Relaxed structures: P-421c Pd4Se(110) on P-6m2 WC(10-11)

1 cell of Pd4Se(110) on 4 of WC(10-11), with [001] along [1-210]; the film is strained by +2.3% and +2.0% in the plane and −2.2% along its normal. The learned potential PET-MAD placed the film on the substrate, for up to three pairs of terminations. DFT then relaxed up to 6 Å on each side of the interface, with the rest of the substrate held and the rest of the film rigid, and the same atoms of each slab alone.

The interface (28 C, 32 Pd, 8 Se and 28 W atoms), relaxed in r2SCAN+rVV10:
96
Lattice="-5.8098 0 0 0 -7.5774 0 0 0 40.32" pbc="T T F"
C -2.908 -4.632 7.057
C -0.003 -4.632 7.057
C -4.36 -0.844 7.057
C -1.455 -0.844 7.057
W -4.355 -6.181 7.343
W -1.45 -6.181 7.343
W -5.808 -2.392 7.343
W -2.903 -2.392 7.343
C -2.905 -6.72 8.899
C -0.001 -6.72 8.899
C -4.358 -2.931 8.899
C -1.453 -2.931 8.899
W -2.906 -4.554 9.192
W -0.001 -4.554 9.192
W -4.358 -0.765 9.192
W -1.453 -0.765 9.192
C -4.359 -5.065 10.795
C -1.454 -5.065 10.795
C -2.906 -1.276 10.795
C -0.001 -1.276 10.795
W -2.905 -6.676 11.099
W 0 -6.676 11.099
W -4.357 -2.887 11.099
W -1.452 -2.887 11.099
C -4.357 -7.184 12.678
C -1.453 -7.184 12.678
C -2.905 -3.395 12.678
C 0 -3.395 12.678
W -4.357 -5.011 12.991
W -1.453 -5.011 12.991
W -2.905 -1.223 12.991
W 0 -1.223 12.991
C -5.809 -5.518 14.561
C -2.906 -5.518 14.562
C -4.358 -1.727 14.564
C -1.454 -1.726 14.566
W -4.357 -7.134 14.868
W -1.454 -7.135 14.869
W -2.907 -3.339 14.867
W -0.001 -3.339 14.868
C -4.357 -3.849 16.441
C -1.456 -3.843 16.437
C -5.808 -0.056 16.466
C -2.905 -0.05 16.468
W -5.806 -5.474 16.735
W -2.902 -5.472 16.743
W -4.364 -1.665 16.762
W -1.456 -1.665 16.764
C -4.354 -5.966 18.286
C -1.428 -5.972 18.321
C -2.927 -2.181 18.261
C -0.005 -2.209 18.313
W -4.355 -3.808 18.579
W -1.481 -3.789 18.558
W -5.802 -0.003 18.638
W -2.914 -7.54 18.662
Pd -0.19 -5.399 20.22
Pd -2.92 -2.292 20.342
Pd -0.005 -2.407 20.455
Pd -2.951 -5.194 20.556
Pd -1.503 -7.567 21.036
Pd -4.405 -0.084 21
Se -4.872 -5.64 22.391
Se -1.956 -1.933 22.514
Pd -1.068 -4.136 22.606
Pd -4.038 -3.386 22.661
Pd -2.766 -6.304 23.392
Pd -5.653 -1.177 23.366
Pd -0.152 -6.199 24.419
Pd -3.094 -1.303 24.45
Pd -4.189 -4.143 25.296
Pd -1.287 -3.374 25.299
Se -2.204 -5.654 25.787
Se -5.114 -1.865 25.786
Pd -4.192 -7.164 26.275
Pd -1.288 -0.355 26.277
Pd -0.206 -5.135 27.215
Pd -3.115 -2.382 27.216
Pd -3.116 -5.136 27.993
Pd -0.21 -2.384 27.991
Pd -1.306 -7.165 28.941
Pd -4.209 -0.352 28.941
Se -5.116 -5.676 29.424
Se -2.211 -1.84 29.423
Pd -1.327 -4.111 29.853
Pd -4.232 -3.407 29.851
Pd -3.131 -6.097 30.867
Pd -0.223 -1.419 30.864
Pd -0.337 -6.035 31.589
Pd -3.246 -1.476 31.587
Pd -4.225 -4.097 32.547
Pd -1.327 -3.407 32.548
Se -2.299 -5.617 33.164
Se -5.21 -1.895 33.166
Pd -4.274 -7.146 33.257
Pd -1.371 -0.371 33.253

The strained slab of P-421c Pd4Se(110) alone (32 Pd and 8 Se atoms), relaxed in r2SCAN+rVV10:
40
Lattice="-5.8098 0 0 0 -7.5774 0 0 0 26.88" pbc="T T F"
Pd -0.76 -4.735 6.897
Pd -3.666 -2.729 6.897
Pd -3.316 -5.279 7.652
Pd -0.412 -2.185 7.651
Pd -1.487 -7.175 8.399
Pd -4.392 -0.29 8.399
Se -5.405 -5.626 8.766
Se -2.501 -1.838 8.765
Pd -1.587 -4.074 9.484
Pd -4.492 -3.39 9.483
Pd -3.28 -6.184 10.37
Pd -0.377 -1.282 10.37
Pd -0.296 -6.102 11.078
Pd -3.203 -1.364 11.078
Pd -4.282 -4.117 12.035
Pd -1.38 -3.349 12.037
Se -2.297 -5.629 12.526
Se -5.206 -1.839 12.525
Pd -4.285 -7.139 13.013
Pd -1.381 -0.329 13.015
Pd -0.299 -5.11 13.953
Pd -3.208 -2.357 13.955
Pd -3.209 -5.111 14.731
Pd -0.303 -2.358 14.73
Pd -1.399 -7.139 15.679
Pd -4.302 -0.326 15.679
Se -5.209 -5.65 16.162
Se -2.303 -1.814 16.162
Pd -1.42 -4.085 16.591
Pd -4.325 -3.382 16.589
Pd -3.224 -6.072 17.606
Pd -0.316 -1.393 17.602
Pd -0.43 -6.01 18.328
Pd -3.339 -1.451 18.326
Pd -4.318 -4.071 19.285
Pd -1.42 -3.381 19.286
Se -2.391 -5.592 19.902
Se -5.303 -1.87 19.905
Pd -4.367 -7.12 19.995
Pd -1.464 -0.345 19.991

The interface (28 C, 32 Pd, 8 Se and 28 W atoms), relaxed in r2SCAN+rVV10:
96
Lattice="-5.8098 0 0 0 -7.5774 0 0 0 40.32" pbc="T T F"
C -2.908 -4.632 6.925
C -0.003 -4.632 6.925
C -4.36 -0.844 6.925
C -1.455 -0.844 6.925
W -4.355 -6.181 7.211
W -1.45 -6.181 7.211
W -5.808 -2.392 7.211
W -2.903 -2.392 7.211
C -2.905 -6.72 8.768
C -0.001 -6.72 8.768
C -4.358 -2.931 8.768
C -1.453 -2.931 8.768
W -2.906 -4.554 9.06
W -0.001 -4.554 9.06
W -4.358 -0.765 9.06
W -1.453 -0.765 9.06
C -4.359 -5.065 10.663
C -1.454 -5.065 10.663
C -2.906 -1.276 10.663
C -0.001 -1.276 10.663
W -2.905 -6.676 10.967
W 0 -6.676 10.967
W -4.357 -2.887 10.967
W -1.452 -2.887 10.967
C -4.357 -7.184 12.546
C -1.453 -7.184 12.546
C -2.905 -3.395 12.546
C 0 -3.395 12.546
W -4.357 -5.011 12.86
W -1.453 -5.011 12.86
W -2.905 -1.223 12.86
W 0 -1.223 12.86
C -2.908 -5.52 14.429
C 0 -5.52 14.43
C -4.358 -1.726 14.438
C -1.454 -1.731 14.431
W -4.358 -7.131 14.737
W -1.455 -7.134 14.735
W -2.907 -3.343 14.733
W 0 -3.344 14.736
C -4.36 -3.836 16.327
C -1.453 -3.846 16.316
C -2.908 -0.055 16.326
C -0.006 -0.062 16.323
W -2.903 -5.458 16.616
W -0.008 -5.466 16.617
W -4.357 -1.678 16.633
W -1.456 -1.687 16.611
C -4.365 -5.969 18.12
C -1.46 -5.991 18.16
C -2.893 -2.183 18.18
C -0.015 -2.188 18.178
W -0.042 -0.008 18.446
W -2.901 -7.535 18.454
W -4.335 -3.773 18.482
W -1.454 -3.803 18.471
Pd -1.582 -1.651 20.08
Pd -4.511 -6.09 20.185
Pd -2.736 -4.176 20.85
Pd -5.642 -3.573 20.841
Se -0.876 -5.76 21.536
Se -3.762 -1.954 21.547
Pd -2.756 -7.317 21.837
Pd -5.7 -0.44 21.81
Pd -4.605 -5.294 22.882
Pd -1.693 -2.493 22.866
Pd -1.789 -5.258 23.671
Pd -4.68 -2.546 23.666
Pd -5.773 -7.326 24.551
Pd -2.864 -0.487 24.559
Se -3.789 -5.802 25.117
Se -0.882 -2.011 25.114
Pd -5.772 -4.289 25.572
Pd -2.867 -3.521 25.57
Pd -1.79 -6.316 26.512
Pd -4.691 -1.492 26.511
Pd -4.694 -6.318 27.287
Pd -1.791 -1.493 27.288
Pd -2.864 -4.288 28.228
Pd -5.772 -3.519 28.23
Se -0.879 -5.799 28.718
Se -3.788 -2.01 28.718
Pd -2.872 -7.313 29.123
Pd -5.777 -0.497 29.123
Pd -4.798 -5.437 30.343
Pd -1.895 -2.371 30.343
Pd -2.054 -5.239 30.741
Pd -4.959 -2.567 30.741
Pd -0.648 -7.484 31.682
Pd -3.55 -0.321 31.682
Pd -0.533 -4.069 32.617
Pd -3.439 -3.735 32.617
Se -4.731 -5.96 32.799
Se -1.827 -1.851 32.801
Pd -2.3 -6.105 33.336
Pd -5.206 -1.699 33.334

The strained slab of P-421c Pd4Se(110) alone (32 Pd and 8 Se atoms), relaxed in r2SCAN+rVV10:
40
Lattice="-5.8098 0 0 0 -7.5774 0 0 0 25.92" pbc="T T F"
Pd -5.275 -6.123 6.587
Pd -2.37 -1.727 6.587
Se -1.903 -5.968 7.032
Se -4.808 -1.879 7.032
Pd -3.483 -4.102 7.312
Pd -0.577 -3.748 7.312
Pd -3.562 -7.479 8.182
Pd -0.657 -0.37 8.183
Pd -5.019 -5.263 9.151
Pd -2.114 -2.588 9.151
Pd -1.937 -5.462 9.519
Pd -4.842 -2.388 9.519
Pd -0.051 -7.324 10.74
Pd -2.954 -0.527 10.739
Se -3.824 -5.804 11.152
Se -0.918 -2.049 11.153
Pd -0.038 -4.311 11.629
Pd -2.943 -3.543 11.627
Pd -1.866 -6.338 12.569
Pd -4.766 -1.514 12.567
Pd -4.77 -6.34 13.344
Pd -1.867 -1.515 13.345
Pd -2.94 -4.31 14.284
Pd -0.038 -3.541 14.287
Se -0.955 -5.821 14.775
Se -3.864 -2.032 14.775
Pd -2.948 -7.335 15.18
Pd -0.043 -0.519 15.18
Pd -4.874 -5.46 16.4
Pd -1.971 -2.393 16.4
Pd -2.13 -5.261 16.798
Pd -5.035 -2.589 16.798
Pd -0.723 -7.506 17.739
Pd -3.626 -0.343 17.739
Pd -0.609 -4.091 18.674
Pd -3.515 -3.757 18.674
Se -4.806 -5.982 18.856
Se -1.903 -1.873 18.858
Pd -2.376 -6.128 19.393
Pd -5.282 -1.721 19.391

The interface (28 C, 32 Pd, 8 Se and 28 W atoms), relaxed in r2SCAN+rVV10:
96
Lattice="-5.8098 0 0 0 -7.5774 0 0 0 40.32" pbc="T T F"
C -2.908 -4.632 6.86
C -0.003 -4.632 6.86
C -4.36 -0.844 6.86
C -1.455 -0.844 6.86
W -4.355 -6.181 7.146
W -1.45 -6.181 7.146
W -5.808 -2.392 7.146
W -2.903 -2.392 7.146
C -2.905 -6.72 8.702
C -0.001 -6.72 8.702
C -4.358 -2.931 8.702
C -1.453 -2.931 8.702
W -2.906 -4.554 8.995
W -0.001 -4.554 8.995
W -4.358 -0.765 8.995
W -1.453 -0.765 8.995
C -4.359 -5.065 10.598
C -1.454 -5.065 10.598
C -2.906 -1.276 10.598
C -0.001 -1.276 10.598
W -2.905 -6.676 10.902
W 0 -6.676 10.902
W -4.357 -2.887 10.902
W -1.452 -2.887 10.902
C -4.357 -7.184 12.481
C -1.453 -7.184 12.481
C -2.905 -3.395 12.481
C 0 -3.395 12.481
W -4.357 -5.011 12.794
W -1.453 -5.011 12.794
W -2.905 -1.223 12.794
W 0 -1.223 12.794
C -2.905 -5.514 14.358
C 0 -5.514 14.362
C -4.359 -1.726 14.37
C -1.455 -1.725 14.367
W -4.356 -7.136 14.669
W -1.452 -7.136 14.668
W -2.906 -3.337 14.674
W -0.002 -3.336 14.675
C -4.363 -3.825 16.257
C -1.453 -3.825 16.252
C -2.907 -0.053 16.267
C 0 -0.055 16.25
W -2.909 -5.467 16.529
W -0.002 -5.469 16.54
W -4.357 -1.668 16.582
W -1.455 -1.67 16.578
C -4.346 -5.954 18.036
C -1.462 -5.957 18.019
C -2.91 -2.189 18.114
C -0.005 -2.182 18.105
W -2.863 -7.513 18.45
W -0.009 -7.546 18.405
W -4.362 -3.816 18.415
W -1.484 -3.802 18.418
Pd -2.948 -2.286 20.242
Pd -0.005 -2.092 20.245
Pd -2.947 -5.184 20.309
Se -0.157 -4.677 20.473
Se -4.255 -0.016 20.629
Pd -1.102 -7.099 20.842
Pd -4.413 -3.828 22.166
Pd -1.502 -1.711 22.413
Pd -1.46 -4.39 22.573
Pd -4.197 -1.194 22.785
Pd -2.363 -6.899 23.657
Pd -5.306 -6.078 23.666
Se -3.299 -4.648 24.188
Se -0.361 -0.728 24.247
Pd -5.438 -3.06 24.691
Pd -2.533 -2.399 24.797
Pd -1.298 -5.12 25.633
Pd -4.199 -0.295 25.631
Pd -4.203 -5.122 26.408
Pd -1.299 -0.296 26.409
Pd -2.372 -3.091 27.349
Pd -5.28 -2.323 27.351
Se -0.388 -4.603 27.839
Se -3.297 -0.814 27.839
Pd -5.281 -6.881 28.329
Pd -2.376 -6.113 28.327
Pd -4.226 -4.199 29.319
Pd -1.325 -1.217 29.317
Pd -1.411 -4.022 29.966
Pd -4.317 -1.393 29.967
Pd -2.683 -6.805 30.899
Pd -5.591 -6.187 30.903
Se -3.498 -4.601 31.647
Se -0.587 -0.826 31.644
Pd -5.377 -3.074 31.919
Pd -2.477 -2.343 31.913
Pd -1.408 -4.885 32.748
Pd -4.308 -0.519 32.748
Pd -1.775 -7.433 33.468
Pd -4.695 -5.554 33.48

The strained slab of P-421c Pd4Se(110) alone (32 Pd and 8 Se atoms), relaxed in r2SCAN+rVV10:
40
Lattice="-5.8098 0 0 0 -7.5774 0 0 0 26.88" pbc="T T F"
Pd -2.502 -3.077 6.908
Pd -5.408 -2.236 6.908
Se -0.509 -4.594 6.973
Se -3.414 -0.72 6.974
Pd -5.341 -6.813 7.665
Pd -2.437 -6.077 7.664
Pd -4.391 -4.143 8.568
Pd -1.486 -1.17 8.568
Pd -1.325 -4.039 9.283
Pd -4.23 -1.276 9.283
Pd -2.448 -6.809 10.288
Pd -5.354 -6.082 10.29
Se -3.326 -4.537 10.711
Se -0.421 -0.777 10.713
Pd -5.326 -3.034 11.233
Pd -2.421 -2.281 11.232
Pd -1.322 -5.069 12.144
Pd -4.223 -0.245 12.142
Pd -4.227 -5.071 12.919
Pd -1.323 -0.246 12.92
Pd -2.396 -3.041 13.86
Pd -5.304 -2.273 13.862
Se -3.321 -0.763 14.35
Se -0.411 -4.552 14.35
Pd -5.305 -6.831 14.84
Pd -2.4 -6.063 14.838
Pd -4.25 -4.148 15.83
Pd -1.349 -1.167 15.828
Pd -1.435 -3.972 16.477
Pd -4.341 -1.343 16.478
Pd -2.706 -6.755 17.41
Pd -5.615 -6.137 17.414
Se -3.522 -4.551 18.158
Se -0.611 -0.775 18.155
Pd -5.401 -3.024 18.43
Pd -2.501 -2.293 18.424
Pd -1.432 -4.835 19.259
Pd -4.332 -0.468 19.259
Pd -1.799 -7.383 19.979
Pd -4.719 -5.504 19.991
